Relaxed structures from a DFT study of an adlayer of atomic Ta on Si-terminated TaSi2(10-12)

They can include metastable forms and reference structures, such as a clean host or a free molecule. Learned potentials proposed many of the starting structures, and made any amorphous part.

A slab (Si60Ta42), relaxed in rev-vdW-DF2 with the first 45 atoms held:
102
Lattice="14.3049 0 0 -4.6427 10.6756 0 0 0 25" pbc="T T F"
Si 10.787 1.638 6
Si 6.519 2.264 6.038
Si -0.298 5.197 6
Si 9.74 5.822 6.038
Si 2.923 8.755 6
Si -1.344 9.381 6.038
Si 13.721 0.529 6.488
Si 2.636 4.087 6.488
Si 5.857 7.646 6.488
Ta 8.317 0.564 6.88
Si 4.068 1.101 6.86
Ta 11.538 4.123 6.88
Si 7.289 4.66 6.86
Ta 0.454 7.681 6.88
Si 10.509 8.218 6.86
Ta 0.257 3.004 7.31
Ta 3.478 6.563 7.31
Ta 6.698 10.121 7.31
Ta 1.67 0.107 7.74
Ta 4.891 3.665 7.74
Ta 8.112 7.224 7.74
Si 9.069 3.049 7.759
Si -2.015 6.607 7.759
Si 1.205 10.166 7.759
Si 12.182 1.921 8.132
Si 1.098 5.48 8.132
Si 4.319 9.038 8.132
Si 6.761 2.045 8.581
Si 2.493 2.671 8.62
Si 9.981 5.604 8.581
Si 5.714 6.229 8.62
Si -1.103 9.162 8.581
Si 8.935 9.788 8.62
Si 9.695 0.936 9.069
Si -1.389 4.494 9.069
Si 1.831 8.053 9.069
Si 0.042 1.508 9.442
Si 3.263 5.067 9.442
Si 6.483 8.625 9.442
Ta 4.291 0.971 9.461
Ta 7.512 4.53 9.461
Ta 10.733 8.088 9.461
Ta 10.536 3.411 9.891
Ta -0.548 6.97 9.891
Ta 2.672 10.528 9.891
Ta 11.93 0.492 10.323
Ta 0.842 4.039 10.311
Ta 4.075 7.592 10.311
Si 5.052 3.491 10.368
Si 8.291 6.988 10.361
Si -2.782 10.543 10.377
Si 8.165 2.352 10.77
Si 11.371 5.887 10.775
Si 0.309 9.434 10.753
Si 2.723 2.414 11.145
Si 5.945 5.999 11.146
Si 9.16 9.55 11.124
Si 12.779 3.046 11.207
Si 1.673 6.603 11.211
Si 4.925 10.155 11.199
Si 5.708 1.477 11.676
Si 8.923 4.917 11.686
Si -2.173 8.495 11.755
Ta 0.245 1.29 11.929
Ta 6.714 8.434 11.933
Ta 3.431 4.878 11.998
Si -0.817 5.451 12.032
Si 2.543 8.911 12.011
Si 10.329 1.925 12.076
Ta 6.584 3.912 12.544
Ta 9.805 7.463 12.529
Ta 3.39 0.317 12.578
Ta 8.013 0.866 12.902
Si 0.943 3.807 12.926
Ta 11.167 4.366 12.95
Si 12.037 0.314 13.013
Ta 0.109 7.964 12.983
Si 4.286 7.437 13.058
Si 1.149 10.411 13.387
Si 3.003 2.798 13.686
Si 6.327 6.336 13.678
Si 9.44 9.905 13.698
Ta 8.704 5.635 14.199
Ta 5.337 2.092 14.345
Si 1.708 6.027 14.358
Ta -2.431 9.262 14.362
Ta 0.697 1.646 14.491
Ta -0.733 4.975 14.517
Ta 4.219 5.106 14.482
Si -2.795 6.491 14.528
Ta 7.224 8.703 14.491
Ta 10.264 1.52 14.592
Si 8.085 3.009 14.647
Ta 2.445 8.57 14.614
Si 4.779 9.738 14.979
Si 12.581 2.646 15.104
Ta 9.685 8.005 15.436
Ta 7.364 0.552 15.513
Ta 0.07 10.014 15.523
Ta 10.54 4.126 15.557
Ta -0.358 7.387 15.571
Ta 2.92 1.167 15.672

A slab (Si60Ta45), relaxed in rev-vdW-DF2 with the first 45 atoms held:
105
Lattice="14.3049 0 0 -4.6427 10.6756 0 0 0 25" pbc="T T F"
Si 10.787 1.638 6
Si 6.519 2.264 6.038
Si -0.298 5.197 6
Si 9.74 5.822 6.038
Si 2.923 8.755 6
Si -1.344 9.381 6.038
Si 13.721 0.529 6.488
Si 2.636 4.087 6.488
Si 5.857 7.646 6.488
Ta 8.317 0.564 6.88
Si 4.068 1.101 6.86
Ta 11.538 4.123 6.88
Si 7.289 4.66 6.86
Ta 0.454 7.681 6.88
Si 10.509 8.218 6.86
Ta 0.257 3.004 7.31
Ta 3.478 6.563 7.31
Ta 6.698 10.121 7.31
Ta 1.67 0.107 7.74
Ta 4.891 3.665 7.74
Ta 8.112 7.224 7.74
Si 9.069 3.049 7.759
Si -2.015 6.607 7.759
Si 1.205 10.166 7.759
Si 12.182 1.921 8.132
Si 1.098 5.48 8.132
Si 4.319 9.038 8.132
Si 6.761 2.045 8.581
Si 2.493 2.671 8.62
Si 9.981 5.604 8.581
Si 5.714 6.229 8.62
Si -1.103 9.162 8.581
Si 8.935 9.788 8.62
Si 9.695 0.936 9.069
Si -1.389 4.494 9.069
Si 1.831 8.053 9.069
Si 0.042 1.508 9.442
Si 3.263 5.067 9.442
Si 6.483 8.625 9.442
Ta 4.291 0.971 9.461
Ta 7.512 4.53 9.461
Ta 10.733 8.088 9.461
Ta 10.536 3.411 9.891
Ta -0.548 6.97 9.891
Ta 2.672 10.528 9.891
Ta 11.951 0.507 10.302
Si 8.242 7 10.33
Si -2.823 10.579 10.343
Si 5.047 3.453 10.352
Ta 0.84 4.06 10.363
Ta 4.082 7.579 10.379
Si 8.195 2.301 10.716
Si 11.344 5.894 10.727
Si 0.318 9.448 10.711
Si 9.201 9.597 11.1
Si 2.755 2.465 11.205
Si 1.698 6.593 11.201
Si 4.944 10.112 11.19
Si 12.772 3.07 11.264
Si 5.995 6.016 11.31
Si 8.888 4.958 11.594
Si -2.148 8.436 11.569
Si 5.74 1.286 11.656
Si -0.839 5.526 12.032
Si 2.434 9.039 12.011
Ta 0.307 1.408 12.081
Si 10.323 1.896 12.066
Ta 3.48 4.872 12.119
Ta 6.787 8.46 12.053
Ta 3.367 0.235 12.381
Ta 6.619 3.765 12.425
Ta 9.744 7.42 12.418
Si 12.202 0.334 12.841
Ta 0.102 7.965 12.818
Ta 8.064 0.788 12.88
Ta 11.082 4.456 12.899
Si 0.975 4.023 13.071
Si 4.038 7.264 13.189
Si 9.962 9.809 13.393
Si 3.358 2.706 13.708
Ta 8.105 5.63 13.961
Si 12.883 3.03 14.061
Si 1.766 6.311 14.161
Ta -2.215 8.403 14.151
Ta 5.846 1.518 14.295
Ta 5.162 4.523 14.433
Si 4.98 9.618 14.407
Ta -1.058 5.665 14.543
Ta 2.366 9.09 14.536
Ta 10.608 1.471 14.582
Si 8.225 3.107 14.567
Si 6.012 7.078 14.567
Ta 7.535 9.112 14.603
Si -0.213 10.016 14.585
Ta 1.92 0.605 14.694
Si 10.501 6.41 14.727
Ta 13.503 0.815 15.062
Ta 10.64 4.017 15.511
Ta 8.192 0.756 15.702
Ta 0.25 7.776 15.843
Ta 10.077 8.941 15.867
Ta 4.021 1.665 16.194
Ta -2.236 6.987 16.69
Ta 1.118 10.351 16.733
Ta -1.664 9.688 16.766

A slab (Si60Ta45), relaxed in rev-vdW-DF2 with the first 45 atoms held:
105
Lattice="14.3049 0 0 -4.6427 10.6756 0 0 0 25" pbc="T T F"
Si 10.787 1.638 6
Si 6.519 2.264 6.038
Si -0.298 5.197 6
Si 9.74 5.822 6.038
Si 2.923 8.755 6
Si -1.344 9.381 6.038
Si 13.721 0.529 6.488
Si 2.636 4.087 6.488
Si 5.857 7.646 6.488
Ta 8.317 0.564 6.88
Si 4.068 1.101 6.86
Ta 11.538 4.123 6.88
Si 7.289 4.66 6.86
Ta 0.454 7.681 6.88
Si 10.509 8.218 6.86
Ta 0.257 3.004 7.31
Ta 3.478 6.563 7.31
Ta 6.698 10.121 7.31
Ta 1.67 0.107 7.74
Ta 4.891 3.665 7.74
Ta 8.112 7.224 7.74
Si 9.069 3.049 7.759
Si -2.015 6.607 7.759
Si 1.205 10.166 7.759
Si 12.182 1.921 8.132
Si 1.098 5.48 8.132
Si 4.319 9.038 8.132
Si 6.761 2.045 8.581
Si 2.493 2.671 8.62
Si 9.981 5.604 8.581
Si 5.714 6.229 8.62
Si -1.103 9.162 8.581
Si 8.935 9.788 8.62
Si 9.695 0.936 9.069
Si -1.389 4.494 9.069
Si 1.831 8.053 9.069
Si 0.042 1.508 9.442
Si 3.263 5.067 9.442
Si 6.483 8.625 9.442
Ta 4.291 0.971 9.461
Ta 7.512 4.53 9.461
Ta 10.733 8.088 9.461
Ta 10.536 3.411 9.891
Ta -0.548 6.97 9.891
Ta 2.672 10.528 9.891
Ta 11.944 0.482 10.318
Ta 0.846 4.058 10.283
Ta 4.065 7.622 10.315
Si -2.818 10.559 10.341
Si 5.067 3.438 10.383
Si 8.281 6.995 10.363
Si 0.313 9.421 10.715
Si 8.174 2.324 10.782
Si 11.316 5.855 10.764
Si 2.735 2.433 11.106
Si 5.942 6.002 11.124
Si 1.702 6.6 11.103
Si 12.787 3.018 11.249
Si 9.204 9.58 11.161
Si 4.913 10.162 11.238
Si -2.091 8.374 11.586
Si 5.703 1.326 11.673
Si 8.888 4.895 11.71
Ta 3.443 4.892 11.999
Si -0.894 5.565 12.049
Ta 6.734 8.48 12.018
Si 2.422 9.086 12.007
Ta 0.381 1.411 12.141
Si 10.365 1.893 12.095
Ta 3.381 0.171 12.409
Ta 9.803 7.385 12.472
Ta 6.52 3.83 12.579
Si 0.895 4.092 12.803
Si 12.231 0.347 12.902
Ta 7.979 0.83 12.93
Si 3.901 7.345 12.944
Ta 0.245 7.884 12.865
Ta 11.17 4.356 12.983
Si -4.044 9.821 13.384
Si 3.113 2.642 13.504
Si 6.192 6.328 13.55
Si 5.111 9.884 13.931
Ta -2.024 8.354 14.135
Ta 5.441 1.628 14.221
Ta 8.469 5.55 14.201
Si 8.384 2.961 14.381
Si 1.999 6.133 14.434
Ta 4.334 4.705 14.537
Ta 2.567 9.104 14.509
Ta 10.639 1.589 14.615
Ta -0.874 5.545 14.592
Ta 7.523 8.962 14.574
Si 10.827 6.404 14.665
Si 0.006 9.927 14.73
Ta 2.253 0.569 14.928
Ta 13.666 0.736 14.993
Ta 1.033 3.219 15.09
Si 12.72 3.102 15.234
Ta 4.949 7.724 15.216
Ta 10.435 4.146 15.618
Ta 10.16 8.814 15.788
Ta 0.391 7.67 15.878
Ta 3.608 2.595 16.05
Ta -2.092 6.825 16.758
Ta -1.669 9.35 16.82

A slab (Si60Ta45), relaxed in rev-vdW-DF2 with the first 45 atoms held:
105
Lattice="14.3049 0 0 -4.6427 10.6756 0 0 0 25" pbc="T T F"
Si 10.787 1.638 6
Si 6.519 2.264 6.038
Si -0.298 5.197 6
Si 9.74 5.822 6.038
Si 2.923 8.755 6
Si -1.344 9.381 6.038
Si 13.721 0.529 6.488
Si 2.636 4.087 6.488
Si 5.857 7.646 6.488
Ta 8.317 0.564 6.88
Si 4.068 1.101 6.86
Ta 11.538 4.123 6.88
Si 7.289 4.66 6.86
Ta 0.454 7.681 6.88
Si 10.509 8.218 6.86
Ta 0.257 3.004 7.31
Ta 3.478 6.563 7.31
Ta 6.698 10.121 7.31
Ta 1.67 0.107 7.74
Ta 4.891 3.665 7.74
Ta 8.112 7.224 7.74
Si 9.069 3.049 7.759
Si -2.015 6.607 7.759
Si 1.205 10.166 7.759
Si 12.182 1.921 8.132
Si 1.098 5.48 8.132
Si 4.319 9.038 8.132
Si 6.761 2.045 8.581
Si 2.493 2.671 8.62
Si 9.981 5.604 8.581
Si 5.714 6.229 8.62
Si -1.103 9.162 8.581
Si 8.935 9.788 8.62
Si 9.695 0.936 9.069
Si -1.389 4.494 9.069
Si 1.831 8.053 9.069
Si 0.042 1.508 9.442
Si 3.263 5.067 9.442
Si 6.483 8.625 9.442
Ta 4.291 0.971 9.461
Ta 7.512 4.53 9.461
Ta 10.733 8.088 9.461
Ta 10.536 3.411 9.891
Ta -0.548 6.97 9.891
Ta 2.672 10.528 9.891
Ta 11.965 0.488 10.315
Ta 0.849 4.046 10.329
Ta 4.087 7.615 10.324
Si -2.835 10.553 10.334
Si 5.055 3.445 10.373
Si 8.264 6.989 10.381
Si 8.146 2.318 10.727
Si 11.33 5.893 10.735
Si 0.292 9.434 10.716
Si 1.711 6.609 11.129
Si 2.769 2.445 11.158
Si 12.806 3.038 11.217
Si 9.193 9.537 11.167
Si 4.914 10.176 11.219
Si 5.975 6.009 11.266
Si -2.164 8.369 11.591
Si 5.685 1.291 11.707
Si 8.902 4.801 11.688
Ta 3.434 4.909 12.033
Si -0.814 5.494 11.988
Ta 6.727 8.499 12.024
Si 2.436 9.072 12.028
Ta 0.366 1.39 12.123
Si 10.303 1.938 12.07
Ta 3.327 0.17 12.395
Ta 6.539 3.757 12.5
Ta 9.656 7.323 12.61
Ta 0.158 7.877 12.81
Si 12.156 0.359 12.876
Ta 7.995 0.871 12.892
Ta 11.204 4.446 12.869
Si 4.158 7.398 12.92
Si 1.038 4.04 13.015
Si -4.174 9.791 13.415
Si 3.164 2.726 13.603
Si 7.156 6.396 13.669
Si -1.203 2.948 13.864
Si 1.995 6.224 14.196
Ta -2.192 8.192 14.16
Ta 5.446 1.472 14.317
Ta 8.825 4.215 14.295
Ta 4.969 4.923 14.331
Si 5.021 10.046 14.45
Ta -0.756 5.546 14.514
Si -0.205 9.816 14.517
Ta 10.685 1.793 14.577
Ta 2.536 9.126 14.55
Ta 7.514 9.12 14.602
Ta 2.118 0.542 14.838
Si 10.51 6.225 14.885
Ta 13.617 0.765 15.048
Ta 5.269 7.593 15.101
Ta 7.995 1.217 15.535
Si 6.661 3.435 15.529
Ta 11.501 4.016 15.736
Ta 0.445 7.703 15.838
Ta 10.131 8.894 15.861
Ta 1.156 10.39 16.534
Ta -2.035 6.84 16.673
Ta -1.659 9.463 16.773

A slab (Si60Ta45), relaxed in rev-vdW-DF2 with the first 45 atoms held:
105
Lattice="14.3049 0 0 -4.6427 10.6756 0 0 0 25" pbc="T T F"
Si 10.787 1.638 6
Si 6.519 2.264 6.038
Si -0.298 5.197 6
Si 9.74 5.822 6.038
Si 2.923 8.755 6
Si -1.344 9.381 6.038
Si 13.721 0.529 6.488
Si 2.636 4.087 6.488
Si 5.857 7.646 6.488
Ta 8.317 0.564 6.88
Si 4.068 1.101 6.86
Ta 11.538 4.123 6.88
Si 7.289 4.66 6.86
Ta 0.454 7.681 6.88
Si 10.509 8.218 6.86
Ta 0.257 3.004 7.31
Ta 3.478 6.563 7.31
Ta 6.698 10.121 7.31
Ta 1.67 0.107 7.74
Ta 4.891 3.665 7.74
Ta 8.112 7.224 7.74
Si 9.069 3.049 7.759
Si -2.015 6.607 7.759
Si 1.205 10.166 7.759
Si 12.182 1.921 8.132
Si 1.098 5.48 8.132
Si 4.319 9.038 8.132
Si 6.761 2.045 8.581
Si 2.493 2.671 8.62
Si 9.981 5.604 8.581
Si 5.714 6.229 8.62
Si -1.103 9.162 8.581
Si 8.935 9.788 8.62
Si 9.695 0.936 9.069
Si -1.389 4.494 9.069
Si 1.831 8.053 9.069
Si 0.042 1.508 9.442
Si 3.263 5.067 9.442
Si 6.483 8.625 9.442
Ta 4.291 0.971 9.461
Ta 7.512 4.53 9.461
Ta 10.733 8.088 9.461
Ta 10.536 3.411 9.891
Ta -0.548 6.97 9.891
Ta 2.672 10.528 9.891
Ta 11.936 0.489 10.289
Si 5.088 3.435 10.325
Ta 0.845 4.082 10.308
Si 8.234 7.028 10.328
Ta 4.079 7.604 10.3
Si -2.843 10.575 10.332
Si 8.18 2.298 10.728
Si 11.334 5.866 10.749
Si 0.321 9.395 10.745
Si 2.764 2.518 11.082
Si 12.829 3.028 11.216
Si 1.718 6.59 11.155
Si 9.22 9.678 11.185
Si 4.894 10.149 11.236
Si 6.015 6.051 11.296
Si 5.722 1.326 11.641
Si -2.081 8.433 11.614
Si 8.872 5.008 11.681
Si 10.305 1.85 12.022
Ta 3.581 4.911 11.985
Si -0.913 5.515 12.086
Ta 6.69 8.476 12.097
Si 2.461 9.096 12.077
Ta 0.438 1.495 12.206
Ta 3.34 0.253 12.329
Ta 6.624 3.785 12.361
Ta 9.7 7.506 12.405
Si 12.214 0.513 12.838
Ta 11.118 4.233 12.847
Si 1.022 4.279 12.896
Si 4.023 7.413 12.878
Ta 7.998 0.885 12.977
Ta 0.274 7.864 12.958
Si 2.921 2.646 13.491
Si -4.227 9.836 13.589
Ta 7.971 5.924 14.086
Ta 5.356 1.97 14.206
Si 8.458 3.251 14.242
Si 11.019 6.272 14.168
Ta -2.136 8.474 14.193
Si 5.001 9.948 14.339
Si 0.197 10.1 14.255
Si 5.336 4.749 14.442
Ta 10.589 1.779 14.535
Ta 2.747 5.558 14.497
Ta 2.562 8.936 14.597
Ta 7.491 9.241 14.591
Ta -0.756 5.641 14.679
Ta 5.449 7.427 14.856
Ta 2.38 0.542 15.024
Ta 13.544 0.958 14.951
Ta 0.851 3.043 15.094
Si 12.505 3.316 15.37
Ta 9.621 7.869 15.534
Ta 10.194 4.566 15.68
Si 1.167 7.061 15.706
Ta 3.597 3.138 15.924
Ta -0.582 8.781 16.291
Ta 4.77 0.732 16.461
Ta -2.506 6.722 16.543

A slab (Si60Ta45), relaxed in rev-vdW-DF2 with the first 45 atoms held:
105
Lattice="14.3049 0 0 -4.6427 10.6756 0 0 0 25" pbc="T T F"
Si 10.787 1.638 6
Si 6.519 2.264 6.038
Si -0.298 5.197 6
Si 9.74 5.822 6.038
Si 2.923 8.755 6
Si -1.344 9.381 6.038
Si 13.721 0.529 6.488
Si 2.636 4.087 6.488
Si 5.857 7.646 6.488
Ta 8.317 0.564 6.88
Si 4.068 1.101 6.86
Ta 11.538 4.123 6.88
Si 7.289 4.66 6.86
Ta 0.454 7.681 6.88
Si 10.509 8.218 6.86
Ta 0.257 3.004 7.31
Ta 3.478 6.563 7.31
Ta 6.698 10.121 7.31
Ta 1.67 0.107 7.74
Ta 4.891 3.665 7.74
Ta 8.112 7.224 7.74
Si 9.069 3.049 7.759
Si -2.015 6.607 7.759
Si 1.205 10.166 7.759
Si 12.182 1.921 8.132
Si 1.098 5.48 8.132
Si 4.319 9.038 8.132
Si 6.761 2.045 8.581
Si 2.493 2.671 8.62
Si 9.981 5.604 8.581
Si 5.714 6.229 8.62
Si -1.103 9.162 8.581
Si 8.935 9.788 8.62
Si 9.695 0.936 9.069
Si -1.389 4.494 9.069
Si 1.831 8.053 9.069
Si 0.042 1.508 9.442
Si 3.263 5.067 9.442
Si 6.483 8.625 9.442
Ta 4.291 0.971 9.461
Ta 7.512 4.53 9.461
Ta 10.733 8.088 9.461
Ta 10.536 3.411 9.891
Ta -0.548 6.97 9.891
Ta 2.672 10.528 9.891
Ta 11.944 0.482 10.317
Ta 4.08 7.607 10.287
Si 5.08 3.426 10.402
Ta 0.86 4.036 10.355
Si 8.282 6.995 10.378
Si -2.804 10.579 10.367
Si 0.283 9.459 10.724
Si 8.138 2.354 10.778
Si 11.345 5.86 10.775
Si 1.719 6.567 11.078
Si 2.754 2.447 11.233
Si 12.76 3.042 11.214
Si 5.974 5.964 11.16
Si 9.203 9.547 11.194
Si 4.921 10.185 11.178
Si -2.136 8.398 11.565
Si 8.918 4.853 11.694
Si 5.649 1.292 11.759
Ta 0.291 1.388 12.032
Si 10.336 1.902 12.043
Ta 3.491 4.96 11.986
Ta 6.659 8.443 11.985
Si 2.438 9.044 12.004
Si -0.83 5.433 12.056
Ta 3.229 0.251 12.604
Ta 6.532 3.809 12.648
Ta 9.787 7.371 12.561
Ta 0.203 7.812 12.726
Si 12.187 0.189 12.914
Ta 7.975 0.823 12.855
Si 4.18 7.423 12.854
Ta 11.21 4.348 12.986
Si 1.016 3.925 13.074
Si -3.94 9.932 13.441
Si 3.791 2.849 13.589
Si 6.483 6.275 13.594
Si 5.201 9.935 13.759
Ta -2.006 8.338 14.084
Ta 8.692 5.295 14.193
Si 1.758 6.179 14.161
Si 0.212 9.804 14.272
Ta 7.881 8.479 14.381
Ta 5.841 1.456 14.492
Ta 10.668 1.586 14.538
Ta 1.442 1.698 14.51
Ta 4.173 5.374 14.531
Ta 2.676 8.909 14.519
Ta -0.83 5.551 14.607
Si 8.189 2.848 14.744
Si -1.252 2.966 14.701
Si 10.935 6.326 14.83
Ta 13.409 0.448 15.114
Ta 5.262 7.894 15.139
Ta 8.325 0.468 15.7
Ta 10.719 3.96 15.653
Ta 10.241 8.78 15.783
Ta 0.36 7.777 15.871
Ta -1.636 10.057 16.096
Ta 1.188 10.25 16.567
Ta -1.982 7.304 16.807

A slab (Si60Ta45), relaxed in rev-vdW-DF2 with the first 45 atoms held:
105
Lattice="14.3049 0 0 -4.6427 10.6756 0 0 0 25" pbc="T T F"
Si 10.787 1.638 6
Si 6.519 2.264 6.038
Si -0.298 5.197 6
Si 9.74 5.822 6.038
Si 2.923 8.755 6
Si -1.344 9.381 6.038
Si 13.721 0.529 6.488
Si 2.636 4.087 6.488
Si 5.857 7.646 6.488
Ta 8.317 0.564 6.88
Si 4.068 1.101 6.86
Ta 11.538 4.123 6.88
Si 7.289 4.66 6.86
Ta 0.454 7.681 6.88
Si 10.509 8.218 6.86
Ta 0.257 3.004 7.31
Ta 3.478 6.563 7.31
Ta 6.698 10.121 7.31
Ta 1.67 0.107 7.74
Ta 4.891 3.665 7.74
Ta 8.112 7.224 7.74
Si 9.069 3.049 7.759
Si -2.015 6.607 7.759
Si 1.205 10.166 7.759
Si 12.182 1.921 8.132
Si 1.098 5.48 8.132
Si 4.319 9.038 8.132
Si 6.761 2.045 8.581
Si 2.493 2.671 8.62
Si 9.981 5.604 8.581
Si 5.714 6.229 8.62
Si -1.103 9.162 8.581
Si 8.935 9.788 8.62
Si 9.695 0.936 9.069
Si -1.389 4.494 9.069
Si 1.831 8.053 9.069
Si 0.042 1.508 9.442
Si 3.263 5.067 9.442
Si 6.483 8.625 9.442
Ta 4.291 0.971 9.461
Ta 7.512 4.53 9.461
Ta 10.733 8.088 9.461
Ta 10.536 3.411 9.891
Ta -0.548 6.97 9.891
Ta 2.672 10.528 9.891
Ta 11.953 0.468 10.293
Ta 0.87 4.046 10.323
Ta 4.054 7.596 10.268
Si 5.04 3.425 10.379
Si 8.303 7.025 10.365
Si -2.811 10.573 10.392
Si 8.175 2.313 10.697
Si 0.229 9.473 10.709
Si 11.334 5.87 10.773
Si 5.968 5.988 11.126
Si 1.729 6.554 11.13
Si 4.918 10.152 11.148
Si 2.763 2.436 11.232
Si 12.764 3.051 11.224
Si 9.212 9.531 11.22
Si 5.691 1.267 11.656
Si 8.858 4.985 11.749
Si -2.213 8.368 11.656
Si 2.347 9.121 11.939
Si 10.399 1.826 11.972
Si -0.83 5.492 12.05
Ta 6.68 8.43 11.95
Ta 0.248 1.367 12.077
Ta 3.584 4.938 12.166
Ta 6.543 3.771 12.504
Ta 3.252 0.187 12.628
Ta 9.745 7.386 12.632
Si 4.185 7.624 12.785
Ta 0.101 7.99 12.777
Si 12.16 0.104 12.874
Ta 7.999 0.858 12.852
Si 1.006 3.915 12.888
Ta 11.171 4.37 12.941
Si 8.914 3.253 13.5
Si 6.064 6.211 13.62
Si 1.846 6.418 13.605
Si 3.444 2.613 13.668
Si -3.767 10.085 13.705
Si 5.022 9.743 13.789
Ta 5.571 1.239 14.229
Ta -2.131 8.165 14.223
Si 12.855 2.832 14.311
Ta 8.421 5.604 14.447
Ta 2.478 9.06 14.446
Ta 10.563 1.538 14.5
Ta -0.527 5.416 14.556
Ta 7.2 8.612 14.618
Ta 0.986 2.105 14.681
Ta 5.212 4.056 14.876
Si -0.203 9.705 14.934
Si 11.07 6.023 15.003
Ta 13.187 0.326 15.097
Ta 2.322 4.501 15.084
Ta 3.896 6.667 15.111
Ta 9.631 8.229 15.333
Ta 7.648 2.389 15.504
Ta 10.002 3.835 15.799
Ta 0.818 7.422 15.751
Ta 8.922 0.059 16.041
Ta 1.699 10.61 16.508

A slab (Si60Ta51), relaxed in rev-vdW-DF2 with the first 45 atoms held:
111
Lattice="14.3049 0 0 -4.6427 10.6756 0 0 0 25" pbc="T T F"
Si 10.787 1.638 6
Si 6.519 2.264 6.038
Si -0.298 5.197 6
Si 9.74 5.822 6.038
Si 2.923 8.755 6
Si -1.344 9.381 6.038
Si 13.721 0.529 6.488
Si 2.636 4.087 6.488
Si 5.857 7.646 6.488
Ta 8.317 0.564 6.88
Si 4.068 1.101 6.86
Ta 11.538 4.123 6.88
Si 7.289 4.66 6.86
Ta 0.454 7.681 6.88
Si 10.509 8.218 6.86
Ta 0.257 3.004 7.31
Ta 3.478 6.563 7.31
Ta 6.698 10.121 7.31
Ta 1.67 0.107 7.74
Ta 4.891 3.665 7.74
Ta 8.112 7.224 7.74
Si 9.069 3.049 7.759
Si -2.015 6.607 7.759
Si 1.205 10.166 7.759
Si 12.182 1.921 8.132
Si 1.098 5.48 8.132
Si 4.319 9.038 8.132
Si 6.761 2.045 8.581
Si 2.493 2.671 8.62
Si 9.981 5.604 8.581
Si 5.714 6.229 8.62
Si -1.103 9.162 8.581
Si 8.935 9.788 8.62
Si 9.695 0.936 9.069
Si -1.389 4.494 9.069
Si 1.831 8.053 9.069
Si 0.042 1.508 9.442
Si 3.263 5.067 9.442
Si 6.483 8.625 9.442
Ta 4.291 0.971 9.461
Ta 7.512 4.53 9.461
Ta 10.733 8.088 9.461
Ta 10.536 3.411 9.891
Ta -0.548 6.97 9.891
Ta 2.672 10.528 9.891
Ta 11.944 0.482 10.319
Ta 0.859 4.041 10.319
Ta 4.08 7.599 10.319
Si 5.027 3.435 10.377
Si 8.247 6.994 10.377
Si -2.837 10.552 10.377
Si 8.152 2.32 10.754
Si 11.373 5.879 10.754
Si 0.289 9.437 10.754
Si 2.725 2.416 11.147
Si 5.946 5.975 11.147
Si 9.167 9.533 11.147
Si 12.787 3.033 11.166
Si 1.703 6.591 11.166
Si 4.923 10.15 11.166
Si 5.745 1.28 11.634
Si 8.965 4.839 11.634
Si -2.119 8.397 11.634
Si 10.318 2 12.046
Si -0.766 5.559 12.046
Si 2.455 9.117 12.046
Ta 0.227 1.325 12.072
Ta 3.448 4.883 12.072
Ta 6.669 8.442 12.072
Ta 3.331 0.219 12.481
Ta 6.552 3.777 12.482
Ta 9.773 7.336 12.481
Si 11.951 0.364 12.874
Ta 8.1 0.804 12.907
Si 0.866 3.922 12.874
Ta 11.321 4.362 12.907
Si 4.087 7.481 12.874
Ta 0.237 7.921 12.907
Si 3.406 2.612 13.466
Si 6.627 6.17 13.466
Si 9.848 9.729 13.466
Ta 5.749 1.459 14.203
Ta 8.969 5.018 14.203
Ta -2.115 8.576 14.203
Ta 10.453 2.085 14.583
Si -0.824 2.848 14.596
Si 7.809 2.858 14.604
Ta -0.632 5.643 14.583
Si 2.396 6.407 14.596
Si 11.03 6.417 14.604
Ta 2.589 9.202 14.583
Si -0.054 9.975 14.604
Si 5.617 9.965 14.595
Ta 1.424 0.926 14.739
Ta 4.644 4.485 14.739
Ta 7.866 8.043 14.739
Ta 12.927 0.329 15.157
Ta 1.843 3.887 15.157
Ta 5.064 7.446 15.157
Ta 8.281 0.738 15.937
Ta 11.501 4.297 15.937
Ta 0.417 7.856 15.937
Ta 3.725 1.884 15.97
Ta 6.946 5.442 15.97
Ta 10.167 9.001 15.971
Ta 6.242 2.678 16.762
Ta 8.994 3.467 16.762
Ta 9.463 6.236 16.762
Ta -2.09 7.026 16.762
Ta -1.621 9.795 16.762
Ta 1.131 10.585 16.762
